Relaxed structures from a DFT study of these cases:
- (cyclopentadienyl)tris(dimethylamido)hafnium adsorbed on a full inhibitor layer of 1-octanethiol (bound by OctSH → C8H17S* + ½ H2; 6.1 per nm²) on bare Cu(111)
- the reaction HfCp(NMe2)3 → Hf(C5H5)(NMe2)2* + NMe2* (HfCp(NMe2)3 = (cyclopentadienyl)tris(dimethylamido)hafnium) at a full inhibitor layer of 1-octanethiol (bound by OctSH → C8H17S* + ½ H2; 6.1 per nm²) on bare Cu(111)
- the reaction [C8H17S]* + HfCp(NMe2)3 → NMe2* + [C8H17S]Hf(C5H5)(NMe2)2 (HfCp(NMe2)3 = (cyclopentadienyl)tris(dimethylamido)hafnium) at a full inhibitor layer of 1-octanethiol (bound by OctSH → C8H17S* + ½ H2; 6.1 per nm²) on bare Cu(111)
- the reaction HfCp(NMe2)3 → C11H22HfN3* + H* (by C-H scission; HfCp(NMe2)3 = (cyclopentadienyl)tris(dimethylamido)hafnium) at a full inhibitor layer of 1-octanethiol (bound by OctSH → C8H17S* + ½ H2; 6.1 per nm²) on bare Cu(111)
- (cyclopentadienyl)tris(dimethylamido)hafnium adsorbed on a full inhibitor layer of 1-octanethiol (bound by OctSH → C8H17S* + ½ H2; 6.1 per nm²), less one molecule per cell, on bare Cu(111)
- the reaction HfCp(NMe2)3 → C11H22HfN3* + H* (by C-H scission; HfCp(NMe2)3 = (cyclopentadienyl)tris(dimethylamido)hafnium) at a full inhibitor layer of 1-octanethiol (bound by OctSH → C8H17S* + ½ H2; 6.1 per nm²), less one molecule per cell, on bare Cu(111)
- the reaction [C8H17S]* + HfCp(NMe2)3 → NMe2* + [C8H17S]Hf(C5H5)(NMe2)2 (HfCp(NMe2)3 = (cyclopentadienyl)tris(dimethylamido)hafnium) at a full inhibitor layer of 1-octanethiol (bound by OctSH → C8H17S* + ½ H2; 6.1 per nm²), less one molecule per cell, on bare Cu(111)
- the reaction HfCp(NMe2)3 → Hf(C5H5)(NMe2)2* + NMe2* (HfCp(NMe2)3 = (cyclopentadienyl)tris(dimethylamido)hafnium) at a full inhibitor layer of 1-octanethiol (bound by OctSH → C8H17S* + ½ H2; 6.1 per nm²), less one molecule per cell, on bare Cu(111)

They can include metastable forms and reference structures, such as a clean host or a free molecule. Learned potentials proposed many of the starting structures, and made any amorphous part.

A slab (C83Cu108H176HfN3S9), relaxed in r2SCAN+rVV10 with the first 54 atoms held:
380
Lattice="13.0813 0 0 -6.5407 11.3288 0 0 0 42.5" pbc="T T F"
Cu 2.907 0 6
Cu 7.267 0 6
Cu 11.628 0 6
Cu 0.727 1.259 6
Cu 5.087 1.259 6
Cu 9.448 1.259 6
Cu -1.454 2.518 6
Cu 2.907 2.518 6
Cu 7.267 2.518 6
Cu 0.727 3.776 6
Cu 5.087 3.776 6
Cu 9.448 3.776 6
Cu -1.454 5.035 6
Cu 2.907 5.035 6
Cu 7.267 5.035 6
Cu -3.634 6.294 6
Cu 0.727 6.294 6
Cu 5.087 6.294 6
Cu -1.454 7.553 6
Cu 2.907 7.553 6
Cu 7.267 7.553 6
Cu -3.634 8.811 6
Cu 0.727 8.811 6
Cu 5.087 8.811 6
Cu -5.814 10.07 6
Cu -1.453 10.07 6
Cu 2.907 10.07 6
Cu 1.454 0 8.056
Cu 5.814 0 8.056
Cu 10.174 0 8.056
Cu -0.727 1.259 8.056
Cu 3.634 1.259 8.056
Cu 7.994 1.259 8.056
Cu 1.454 2.518 8.056
Cu 5.814 2.518 8.056
Cu 10.174 2.518 8.056
Cu -0.727 3.776 8.056
Cu 3.634 3.776 8.056
Cu 7.994 3.776 8.056
Cu -2.907 5.035 8.056
Cu 1.454 5.035 8.056
Cu 5.814 5.035 8.056
Cu -0.727 6.294 8.056
Cu 3.634 6.294 8.056
Cu 7.994 6.294 8.056
Cu -2.907 7.553 8.056
Cu 1.454 7.553 8.056
Cu 5.814 7.553 8.056
Cu -5.087 8.811 8.056
Cu -0.727 8.811 8.056
Cu 3.634 8.811 8.056
Cu -2.907 10.07 8.056
Cu 1.454 10.07 8.056
Cu 5.814 10.07 8.056
Cu 2.167 1.249 10.133
Cu 6.527 1.249 10.132
Cu 10.887 1.249 10.135
Cu -0.005 2.515 10.092
Cu 4.356 2.515 10.091
Cu 8.716 2.514 10.09
Cu 2.178 3.758 10.097
Cu 6.539 3.759 10.095
Cu 10.9 3.758 10.096
Cu -0.016 5.026 10.136
Cu 4.345 5.026 10.134
Cu 8.705 5.026 10.133
Cu -2.184 6.293 10.096
Cu 2.176 6.292 10.096
Cu 6.537 6.293 10.096
Cu -0.001 7.535 10.093
Cu 4.359 7.534 10.094
Cu 8.719 7.535 10.092
Cu -2.192 8.803 10.132
Cu 2.17 8.802 10.132
Cu 6.529 8.803 10.132
Cu -4.364 10.07 10.092
Cu -0.003 10.07 10.093
Cu 4.357 10.069 10.092
Cu -2.181 11.309 10.095
Cu 2.179 11.308 10.096
Cu 6.539 11.31 10.094
Cu 9.451 1.249 12.147
Cu 0.737 1.251 12.143
Cu 5.097 1.251 12.144
Cu -1.447 2.554 12.15
Cu 2.914 2.556 12.148
Cu 7.276 2.559 12.142
Cu 0.729 3.718 12.141
Cu 5.092 3.717 12.138
Cu 9.455 3.715 12.135
Cu -3.626 6.343 12.142
Cu 0.731 6.34 12.145
Cu 5.095 6.339 12.147
Cu -1.444 7.506 12.148
Cu 2.916 7.502 12.146
Cu 7.277 7.504 12.146
Cu -3.622 8.81 12.14
Cu 0.741 8.808 12.14
Cu 5.1 8.808 12.141
Cu -5.802 10.111 12.147
Cu -1.441 10.109 12.148
Cu -3.622 11.277 12.146
Cu 0.74 11.275 12.147
Cu 5.097 11.276 12.146
Cu -1.457 5.031 12.156
Cu 2.91 5.03 12.153
Cu 7.271 5.031 12.154
Cu 2.921 10.107 12.15
S 12.319 1.246 13.916
S 3.591 1.251 13.917
S 7.922 1.258 13.919
S 1.368 5.028 13.906
S 5.723 5.022 13.908
S 10.048 5.024 13.906
S -0.747 8.811 13.918
S 3.607 8.802 13.921
S 7.961 8.809 13.917
H 9.714 0.346 15.246
H 1.043 2.123 15.246
H 5.4 2.12 15.249
H 9.754 2.116 15.229
H -3.292 7.942 15.226
H 1.077 7.945 15.234
H 5.433 7.938 15.235
H -3.317 9.713 15.23
H 1.048 9.715 15.242
H 5.406 9.709 15.24
H 5.368 0.35 15.268
H 1.019 0.352 15.265
C 9.102 1.247 15.346
H -1.26 4.157 15.287
H 3.12 4.16 15.309
H 7.476 4.165 15.316
H -1.279 5.928 15.284
H 3.103 5.931 15.304
H 7.451 5.936 15.308
C -3.936 8.818 15.34
C 0.43 8.819 15.348
C 4.788 8.813 15.349
C 0.398 1.247 15.359
C 4.751 1.247 15.361
C -1.904 5.036 15.371
C 2.475 5.04 15.387
C 6.827 5.042 15.391
C 8.323 1.277 16.646
H 9.695 4.145 16.64
H 0.984 4.151 16.649
C -2.736 5.029 16.64
H 0.964 5.902 16.643
H 5.311 5.899 16.646
H 9.673 5.896 16.637
C -4.706 8.805 16.646
H 3.275 0.421 16.681
H 7.632 0.425 16.674
H 12.006 0.415 16.677
C -0.392 1.272 16.653
C 3.962 1.275 16.656
H -1.029 2.164 16.671
H 3.328 2.17 16.675
H 7.691 2.174 16.668
H 5.341 4.149 16.656
C 1.635 5.034 16.65
C 5.987 5.035 16.655
H -0.982 7.909 16.681
H 3.374 7.909 16.684
H 7.733 7.917 16.678
C -0.343 8.8 16.652
C 4.017 8.797 16.655
H -5.384 9.666 16.675
H -1.025 9.658 16.681
H 3.339 9.659 16.686
H -3.162 9.716 17.849
H 1.132 0.359 17.878
H 5.48 0.353 17.881
H 9.841 0.351 17.869
C 0.495 1.253 17.894
C 4.851 1.252 17.896
C 9.213 1.252 17.884
H 1.182 2.108 17.871
H 5.545 2.102 17.87
H 9.909 2.1 17.858
H -1.217 4.177 17.913
H 3.151 4.184 17.928
H 7.51 4.198 17.931
C -1.894 5.041 17.909
C 2.474 5.049 17.923
C 6.826 5.057 17.927
H -1.244 5.926 17.912
H 3.124 5.933 17.925
H 7.469 5.947 17.928
H -3.122 7.966 17.85
H 1.244 7.967 17.856
H 5.601 7.954 17.856
C -3.804 8.826 17.876
C 0.557 8.822 17.884
C 4.92 8.813 17.886
H 1.193 9.717 17.86
H 5.56 9.704 17.862
H 3.344 0.445 19.202
H 7.707 0.446 19.193
H 12.079 0.427 19.201
C -0.31 1.28 19.187
C 4.047 1.288 19.189
C 8.409 1.29 19.178
H -0.946 2.175 19.198
H 3.423 2.191 19.203
H 7.784 2.193 19.189
H 5.34 4.146 19.19
H 9.689 4.145 19.167
H 0.974 4.153 19.179
C -2.742 5.029 19.174
C 1.624 5.038 19.186
C 5.98 5.038 19.194
H 0.946 5.902 19.175
H 5.293 5.894 19.185
H 9.663 5.894 19.168
H -0.871 7.901 19.201
H 3.484 7.9 19.201
H 7.844 7.918 19.198
C -4.597 8.81 19.176
C -0.237 8.797 19.183
C 4.126 8.791 19.186
H -0.932 9.647 19.198
H 3.439 9.647 19.205
H -5.285 9.665 19.19
H 5.527 0.343 20.435
H 1.185 0.36 20.432
H 9.893 0.353 20.424
C 4.906 1.249 20.446
C 0.549 1.255 20.444
C 9.27 1.257 20.433
H 1.24 2.108 20.432
H 5.612 2.09 20.434
H 9.973 2.1 20.417
H 5.674 7.95 20.427
H -3.042 7.981 20.415
H 1.321 7.977 20.423
C -3.729 8.838 20.426
C 0.627 8.828 20.435
C 4.991 8.809 20.439
H -3.089 9.73 20.407
H 1.26 9.726 20.421
H 5.634 9.699 20.427
H -1.24 4.175 20.456
H 3.12 4.191 20.482
H 7.502 4.213 20.47
C -1.916 5.041 20.451
C 2.442 5.055 20.469
C 6.807 5.063 20.471
H -1.262 5.923 20.452
H 3.092 5.939 20.475
H 7.441 5.959 20.477
H 12.127 0.426 21.742
H 3.38 0.452 21.737
H 7.757 0.456 21.74
C -0.264 1.28 21.731
C 4.093 1.287 21.733
C 8.461 1.298 21.722
H -0.902 2.173 21.741
H 7.838 2.203 21.733
H 5.34 4.129 21.74
H 0.939 4.163 21.726
H 9.676 4.152 21.73
C -2.751 5.034 21.724
C 1.588 5.048 21.729
C 5.97 5.028 21.743
H 0.909 5.911 21.713
H 5.274 5.877 21.748
H 9.657 5.902 21.724
H -0.816 7.905 21.737
H 3.53 7.904 21.735
H 7.905 7.93 21.734
C -4.536 8.822 21.716
C -0.183 8.802 21.724
C 4.176 8.792 21.726
H -5.224 9.677 21.728
H -0.878 9.651 21.734
H 3.492 9.651 21.734
H 3.479 2.197 21.75
H 10.028 2.107 22.949
H 5.563 0.321 22.966
H 1.235 0.367 22.968
H 9.95 0.363 22.954
C 4.948 1.228 22.991
C 0.593 1.256 22.989
C 9.327 1.264 22.974
H 1.277 2.113 22.975
H 5.658 2.064 22.985
H -1.243 4.173 22.988
H 3.081 4.212 23.031
H 7.521 4.218 22.99
C -1.903 5.049 22.987
C 2.401 5.073 23.017
C 6.809 5.051 23.014
H -1.234 5.918 22.956
H 3.049 5.958 23.014
H 7.422 5.961 23.027
H 5.695 7.943 22.988
H -2.989 7.991 22.952
H 1.361 7.977 22.969
C -3.674 8.846 22.971
C 0.675 8.832 22.982
C 5.025 8.812 22.989
H -3.034 9.736 22.953
H 1.314 9.723 22.96
H 5.682 9.69 22.969
H 3.438 0.41 24.322
H 12.2 0.398 24.334
H 7.844 0.453 24.342
C -0.22 1.268 24.276
C 4.131 1.255 24.276
C 8.526 1.305 24.268
H -0.851 2.16 24.337
H 3.531 2.168 24.345
H 7.918 2.213 24.328
H 5.375 4.057 24.293
H 0.915 4.173 24.316
C 5.973 4.973 24.283
C -2.721 5.083 24.269
C 1.537 5.071 24.27
H 0.865 5.934 24.284
H -3.361 5.969 24.297
H -0.771 7.927 24.327
H 3.558 7.934 24.33
H 7.955 7.935 24.297
C -4.488 8.822 24.256
C -0.139 8.817 24.269
C 4.197 8.821 24.267
H -5.144 9.695 24.329
H -0.799 9.687 24.33
H 3.539 9.695 24.306
H 9.71 4.208 24.35
H 5.278 5.816 24.35
H 9.181 1.286 25.142
H -3.848 8.809 25.142
H 4.773 1.206 25.159
H 0.425 1.257 25.157
H 6.59 4.981 25.186
H -2.081 5.107 25.155
H 2.139 5.105 25.18
H 0.507 8.824 25.151
H 4.831 8.842 25.156
H 8.39 6.233 26.152
H 4.129 3.886 26.258
H 6.639 7.931 26.405
H 4.15 6.553 26.491
H 5.844 2.602 26.705
H 7.509 2.047 26.878
C 3.92 4.441 27.159
C 8.357 6.064 27.239
C 3.921 5.85 27.279
C 6.58 2.253 27.429
H 8.619 5.022 27.426
C 6.694 7.745 27.49
H 9.136 6.702 27.683
H 6.23 1.291 27.837
N 7.048 6.373 27.781
H 5.729 8.009 27.927
H 7.441 8.444 27.895
C 3.583 3.892 28.42
N 6.801 3.233 28.472
C 3.588 6.173 28.613
H 3.511 2.84 28.653
Hf 5.852 5.025 28.737
H 8.789 2.607 28.833
H 3.512 7.167 29.031
C 3.38 4.962 29.32
C 7.841 2.763 29.371
H 7.572 1.798 29.828
H 8.02 3.484 30.169
H 3.118 4.878 30.363
H 7.439 7.176 30.414
N 6.311 5.434 30.678
C 7.044 6.556 31.22
H 5.274 3.716 31.311
C 5.789 4.587 31.729
H 7.891 6.219 31.837
H 6.412 7.187 31.864
H 6.596 4.206 32.372
H 5.077 5.119 32.381

A slab (C83Cu108H176HfN3S9), relaxed in r2SCAN+rVV10 with the first 54 atoms held:
380
Lattice="13.0813 0 0 -6.5407 11.3288 0 0 0 42.5" pbc="T T F"
Cu 2.907 0 6
Cu 7.267 0 6
Cu 11.628 0 6
Cu 0.727 1.259 6
Cu 5.087 1.259 6
Cu 9.448 1.259 6
Cu -1.454 2.518 6
Cu 2.907 2.518 6
Cu 7.267 2.518 6
Cu 0.727 3.776 6
Cu 5.087 3.776 6
Cu 9.448 3.776 6
Cu -1.454 5.035 6
Cu 2.907 5.035 6
Cu 7.267 5.035 6
Cu -3.634 6.294 6
Cu 0.727 6.294 6
Cu 5.087 6.294 6
Cu -1.454 7.553 6
Cu 2.907 7.553 6
Cu 7.267 7.553 6
Cu -3.634 8.811 6
Cu 0.727 8.811 6
Cu 5.087 8.811 6
Cu -5.814 10.07 6
Cu -1.453 10.07 6
Cu 2.907 10.07 6
Cu 1.454 0 8.056
Cu 5.814 0 8.056
Cu 10.174 0 8.056
Cu -0.727 1.259 8.056
Cu 3.634 1.259 8.056
Cu 7.994 1.259 8.056
Cu 1.454 2.518 8.056
Cu 5.814 2.518 8.056
Cu 10.174 2.518 8.056
Cu -0.727 3.776 8.056
Cu 3.634 3.776 8.056
Cu 7.994 3.776 8.056
Cu -2.907 5.035 8.056
Cu 1.454 5.035 8.056
Cu 5.814 5.035 8.056
Cu -0.727 6.294 8.056
Cu 3.634 6.294 8.056
Cu 7.994 6.294 8.056
Cu -2.907 7.553 8.056
Cu 1.454 7.553 8.056
Cu 5.814 7.553 8.056
Cu -5.087 8.811 8.056
Cu -0.727 8.811 8.056
Cu 3.634 8.811 8.056
Cu -2.907 10.07 8.056
Cu 1.454 10.07 8.056
Cu 5.814 10.07 8.056
Cu 2.168 1.245 10.126
Cu 6.529 1.245 10.126
Cu 10.889 1.245 10.126
Cu -0.005 2.512 10.087
Cu 4.355 2.512 10.087
Cu 8.716 2.511 10.087
Cu 2.177 3.753 10.093
Cu 6.538 3.752 10.094
Cu 10.898 3.752 10.093
Cu -0.017 5.021 10.128
Cu 4.344 5.021 10.129
Cu 8.704 5.021 10.129
Cu -2.186 6.287 10.089
Cu 2.175 6.287 10.09
Cu 6.535 6.286 10.09
Cu -0.003 7.531 10.089
Cu 4.357 7.531 10.09
Cu 8.717 7.531 10.088
Cu -2.194 8.798 10.127
Cu 2.166 8.798 10.128
Cu 6.526 8.798 10.127
Cu -4.365 10.066 10.089
Cu -0.005 10.065 10.09
Cu 4.356 10.065 10.091
Cu -2.182 11.305 10.089
Cu 2.178 11.304 10.09
Cu 6.538 11.305 10.09
Cu 0.741 1.248 12.132
Cu 5.101 1.248 12.131
Cu 9.462 1.247 12.132
Cu -1.444 2.55 12.147
Cu 7.276 2.549 12.147
Cu 2.916 2.551 12.145
Cu 0.731 3.713 12.136
Cu 5.092 3.713 12.137
Cu 9.452 3.711 12.136
Cu -1.453 5.024 12.145
Cu 2.907 5.024 12.146
Cu 7.268 5.023 12.148
Cu -3.632 6.338 12.137
Cu 0.728 6.338 12.138
Cu 5.088 6.337 12.139
Cu -1.45 7.495 12.136
Cu 2.91 7.496 12.137
Cu 7.27 7.493 12.134
Cu -3.626 8.805 12.137
Cu 0.735 8.806 12.139
Cu 5.095 8.805 12.141
Cu -5.805 10.111 12.143
Cu -1.444 10.109 12.145
Cu 2.916 10.109 12.146
Cu -3.623 11.275 12.14
Cu 0.738 11.275 12.141
Cu 5.098 11.275 12.141
S 3.614 1.249 13.912
S 7.979 1.247 13.915
S 12.338 1.25 13.915
S 1.355 5.029 13.899
S 5.717 5.029 13.902
S 10.076 5.025 13.896
S -0.781 8.806 13.906
S 3.579 8.803 13.909
S 7.933 8.804 13.901
H 1.078 0.391 15.234
H 5.431 0.377 15.227
H 9.789 0.373 15.238
H 5.443 2.147 15.195
H 9.808 2.142 15.2
H 1.075 2.161 15.204
H -3.401 9.761 15.247
C 0.445 1.277 15.335
C 4.806 1.268 15.328
C 9.168 1.267 15.335
H -1.272 4.137 15.304
H 3.088 4.144 15.309
H 7.455 4.154 15.313
H -1.248 5.908 15.28
H 3.118 5.914 15.274
H 7.469 5.924 15.285
H -3.333 7.992 15.258
H 1.042 8.008 15.262
H 5.396 7.99 15.265
C -4.001 8.852 15.349
H 0.953 9.776 15.258
H 5.318 9.759 15.265
C -1.896 5.032 15.373
C 2.467 5.042 15.374
C 6.825 5.045 15.38
C 4.723 8.847 15.362
C 0.364 8.86 15.357
C -0.314 1.297 16.646
C 4.048 1.296 16.639
C 8.408 1.303 16.645
H 0.938 4.231 16.641
H 5.307 4.212 16.647
H 9.662 4.204 16.637
C -2.734 5.061 16.637
C 1.631 5.08 16.639
C 5.987 5.072 16.645
H -3.371 5.954 16.628
H 1.003 5.98 16.63
H 5.346 5.962 16.635
C -4.804 8.828 16.635
C -0.438 8.82 16.643
C 3.921 8.81 16.649
H -5.505 9.671 16.641
H 3.369 0.436 16.683
H 7.722 0.448 16.69
H 12.096 0.431 16.69
H -0.964 2.18 16.674
H 3.406 2.185 16.667
H 7.773 2.197 16.671
H -1.043 7.906 16.663
H 3.308 7.901 16.666
H 7.658 7.923 16.657
H 3.214 9.648 16.66
H -1.152 9.652 16.651
H 1.248 0.412 17.844
H 5.599 0.394 17.839
H 9.953 0.393 17.847
H 5.644 2.144 17.822
H 10.006 2.143 17.831
H 1.27 2.163 17.831
C 0.598 1.296 17.869
C 4.961 1.287 17.861
C 9.318 1.288 17.869
H -1.265 4.144 17.919
H 3.095 4.152 17.919
H 7.466 4.168 17.926
C -1.895 5.042 17.908
C 2.471 5.055 17.91
C 6.827 5.061 17.917
H -1.201 5.892 17.905
H 3.172 5.899 17.907
H 7.514 5.916 17.914
H -3.222 8.041 17.874
H 5.507 8.028 17.887
H 1.155 8.056 17.882
C -3.932 8.878 17.883
C 0.432 8.882 17.893
C 4.793 8.861 17.899
H -3.317 9.787 17.868
H 1.031 9.801 17.881
H 5.401 9.774 17.887
H 3.487 0.466 19.194
H 7.842 0.472 19.203
H 12.218 0.452 19.202
C -0.184 1.314 19.176
C 4.178 1.318 19.167
C 8.535 1.323 19.175
H -0.834 2.199 19.196
H 3.54 2.212 19.184
H 7.9 2.218 19.191
H 5.291 4.237 19.18
H 9.64 4.235 19.17
H 0.919 4.257 19.169
C -2.743 5.082 19.173
C 1.624 5.098 19.175
C 5.981 5.091 19.183
H -3.369 5.983 19.163
H 1.003 6.004 19.165
H 5.345 5.985 19.175
H -0.982 7.904 19.186
H 3.371 7.895 19.193
H 7.725 7.926 19.184
C -4.748 8.84 19.168
C -0.386 8.826 19.177
C 3.975 8.812 19.184
H -1.114 9.647 19.179
H 3.254 9.639 19.187
H -5.465 9.671 19.169
H 1.343 0.42 20.402
H 5.691 0.406 20.396
H 10.047 0.41 20.406
C 0.692 1.304 20.421
C 5.052 1.298 20.412
C 9.41 1.304 20.42
H 1.367 2.17 20.401
H 5.738 2.155 20.392
H 10.098 2.159 20.397
C -1.916 5.053 20.449
H -1.209 5.893 20.444
H 5.543 8.047 20.447
H -3.174 8.075 20.42
H 1.189 8.074 20.437
C -3.896 8.902 20.427
C 0.458 8.893 20.441
C 4.819 8.872 20.449
H -3.293 9.819 20.413
H 1.052 9.817 20.434
H 5.421 9.791 20.442
H -1.293 4.148 20.458
H 3.067 4.157 20.462
H 7.444 4.175 20.467
C 2.445 5.062 20.455
C 6.807 5.07 20.462
H 3.151 5.902 20.461
H 7.5 5.921 20.462
H 3.561 0.466 21.72
H 7.924 0.477 21.739
H 12.297 0.451 21.733
C -0.108 1.315 21.716
C 4.25 1.321 21.705
C 8.61 1.334 21.715
H -0.761 2.197 21.733
H 3.609 2.213 21.721
H 7.966 2.223 21.726
H 5.274 4.248 21.731
H 0.89 4.262 21.71
H 9.625 4.263 21.731
C -2.749 5.102 21.722
C 1.598 5.101 21.719
C 5.969 5.098 21.732
H -3.366 6.01 21.72
H 0.979 6.008 21.715
H 5.337 5.996 21.734
H -0.96 7.911 21.728
H 3.394 7.902 21.739
H 7.775 7.932 21.732
C -0.364 8.833 21.721
C 3.994 8.822 21.728
C -4.707 8.852 21.713
H 3.268 9.646 21.725
H -5.433 9.676 21.722
H -1.092 9.655 21.727
H 1.417 0.428 22.942
H 5.76 0.412 22.932
H 10.124 0.437 22.947
H 1.427 2.175 22.949
H 5.792 2.159 22.945
H 10.157 2.183 22.94
H -3.112 8.103 22.939
H -3.255 9.842 22.948
C 0.759 1.305 22.967
C 5.114 1.297 22.957
C 9.478 1.323 22.966
H -1.3 4.151 22.99
H 3.039 4.151 22.995
H 7.436 4.169 22.997
C -1.901 5.068 22.986
C 2.418 5.055 23.001
C 6.805 5.065 23.005
H -1.178 5.891 22.954
H 3.123 5.894 23.008
H 7.501 5.913 23.003
H 1.206 8.071 22.974
H 5.552 8.064 23.003
C -3.845 8.918 22.965
C 0.484 8.896 22.984
C 4.833 8.892 22.997
H 1.087 9.812 22.965
H 5.439 9.806 22.975
C 4.303 1.301 24.246
H 3.647 0.429 24.306
H 12.393 0.421 24.325
H 8.013 0.476 24.331
C -0.045 1.304 24.26
C 8.676 1.344 24.259
H -0.694 2.182 24.323
H 3.666 2.188 24.309
H 8.046 2.237 24.32
H 0.869 4.241 24.282
H 5.281 4.238 24.305
H 9.657 4.325 24.346
C 1.564 5.084 24.26
C 5.966 5.091 24.274
C -2.718 5.156 24.266
H 0.967 5.999 24.31
H 5.356 5.999 24.321
H -3.299 6.082 24.293
H -0.926 7.931 24.326
H 3.416 7.939 24.34
H 7.853 7.912 24.291
C -4.651 8.84 24.252
C -0.334 8.849 24.268
C 3.998 8.863 24.27
H -5.362 9.668 24.327
H -1.03 9.69 24.323
H 3.289 9.695 24.296
H 0.606 1.309 25.137
H 4.954 1.289 25.123
H 9.328 1.339 25.135
H -4.01 8.867 25.136
H 2.172 5.035 25.165
H -2.08 5.139 25.153
H 6.579 5.059 25.179
H 0.307 8.886 25.151
H 4.625 8.932 25.162
H 6.462 7.717 26.136
H 8.441 6.241 26.216
H 4.154 3.532 26.387
H 4.055 6.201 26.468
H 7.283 1.758 26.8
H 5.581 2.025 27.192
C 6.46 7.656 27.235
C 3.968 4.129 27.267
C 3.907 5.539 27.308
C 8.319 6.182 27.307
C 6.576 1.938 27.624
H 8.692 5.206 27.626
H 5.446 7.857 27.582
H 7.102 8.473 27.599
N 6.934 6.373 27.699
H 8.97 6.953 27.747
H 9.02 2.792 28.231
H 6.591 1.038 28.258
N 6.928 3.121 28.378
C 3.747 3.642 28.579
C 3.656 5.928 28.643
Hf 5.946 4.895 28.702
H 3.748 2.605 28.88
C 8.234 2.93 28.991
H 3.568 6.941 29.009
C 3.556 4.754 29.431
H 8.246 2.034 29.63
H 8.507 3.786 29.61
H 7.385 7.211 30.313
H 3.375 4.718 30.495
N 6.555 5.314 30.604
C 7.141 6.526 31.127
H 5.832 3.447 31.251
C 6.253 4.371 31.66
H 8.066 6.314 31.685
H 6.464 7.047 31.822
H 7.159 4.094 32.222
H 5.532 4.776 32.388
